Relaxed surfaces of Ti2CO (P4/mmm)

Miller indices refer to the conventional cell with roughly a = 3.0 Å, c = 4.3 Å. A slab's termination, or an adsorbate's site, needn't be the most stable one. Unless it was free, the lattice is the bulk crystal's, which may come from another functional.

A (110) slab with Ti2O2 beyond the crystal's formula (10 C, 12 O and 22 Ti atoms), relaxed in r2SCAN:
44
Lattice="4.2864 0 0 0 8.5731 0 0 0 25.4164" pbc="T T F"
O 2.143 4.374 7.333
C 0 6.437 7.317
O 2.143 8.502 7.338
Ti 0 4.442 7.438
Ti 0 8.433 7.448
Ti 2.143 6.442 7.533
C 0 0.009 9.447
Ti 2.143 0.112 9.437
Ti 2.143 4.165 9.415
C 0 4.279 9.438
O 2.143 2.143 9.52
O 2.143 6.423 9.509
Ti 0 2.143 9.617
Ti 0 6.43 9.553
C 0 2.141 11.629
Ti 0 4.313 11.643
O 2.143 4.285 11.609
Ti 2.143 6.425 11.583
Ti 0 8.547 11.635
O 2.143 0.011 11.67
Ti 2.143 2.156 11.651
C 0 6.434 11.652
O 2.143 6.419 13.747
Ti 2.143 0.005 13.834
Ti 0 2.117 13.774
O 2.143 2.145 13.807
C 0 4.289 13.788
Ti 2.143 4.274 13.765
Ti 0 6.456 13.781
C 0 8.569 13.764
Ti 0 4.286 15.8
Ti 0 0 15.863
O 2.143 0.007 15.907
O 2.143 4.286 15.897
C 0 2.15 15.978
Ti 2.143 2.265 16.001
Ti 2.143 6.318 15.979
C 0 6.421 15.97
Ti 2.143 8.561 17.884
Ti 0 1.988 17.978
Ti 0 6.57 17.969
O 2.143 2.056 18.083
O 2.143 6.501 18.079
C 0 8.566 18.099

A (110) slab (7 C, 7 O and 14 Ti atoms), relaxed in r2SCAN:
28
Lattice="4.2866 0 0 0 4.2864 0 0 0 27.5597" pbc="T T F"
C 2.143 0 7.223
Ti 0 0 7.449
O 0 2.143 7.35
Ti 2.143 2.143 7.484
C 0 0 9.463
Ti 2.143 0 9.53
Ti 0 2.143 9.467
O 2.143 2.143 9.524
Ti 0 0 11.631
C 2.143 0 11.64
O 0 2.143 11.639
Ti 2.143 2.143 11.647
C 0 0 13.78
Ti 2.143 0 13.78
Ti 0 2.143 13.78
O 2.143 2.143 13.78
Ti 0 0 15.929
C 2.143 0 15.92
O 0 2.143 15.921
Ti 2.143 2.143 15.913
Ti 2.143 0 18.03
O 2.143 2.143 18.036
C 0 0 18.097
Ti 0 2.143 18.093
Ti 0 0 20.111
Ti 2.143 2.143 20.076
O 0 2.143 20.209
C 2.143 0 20.337

A (110) slab with Ti4O2 beyond the crystal's formula (8 C, 10 O and 20 Ti atoms), relaxed in r2SCAN:
38
Lattice="6.062 0 0 -0.0002 6.062 0 0 0 23.2731" pbc="T T F"
O 1.515 1.516 7.268
C 1.515 4.547 7.268
O 4.546 4.547 7.268
Ti 2.979 3.082 7.44
Ti 0.051 6.011 7.44
Ti 0.074 3.105 7.475
Ti 2.957 5.988 7.475
Ti 1.515 1.516 9.408
Ti 4.546 4.547 9.408
C 6.058 0.004 9.468
O 0.004 3.036 9.523
C 3.035 3.027 9.468
O 3.026 6.057 9.523
Ti 4.546 1.516 9.593
Ti 1.515 4.547 9.551
Ti 0 0 11.637
Ti 3.031 0 11.637
O 1.515 1.516 11.637
C 4.546 1.516 11.626
Ti 0 3.031 11.637
Ti 3.031 3.031 11.637
C 1.515 4.547 11.647
O 4.546 4.547 11.637
O 3.036 0.005 13.75
Ti 4.546 1.516 13.722
O 6.057 3.026 13.75
Ti 1.515 4.547 13.68
C 3.027 3.035 13.805
C 0.004 6.058 13.805
Ti 1.515 1.516 13.865
Ti 4.546 4.547 13.865
Ti 3.105 0.074 15.798
Ti 6.011 0.051 15.833
Ti 3.082 2.98 15.833
Ti 5.988 2.957 15.798
O 1.515 1.516 16.005
C 4.546 1.516 16.005
O 4.546 4.547 16.005
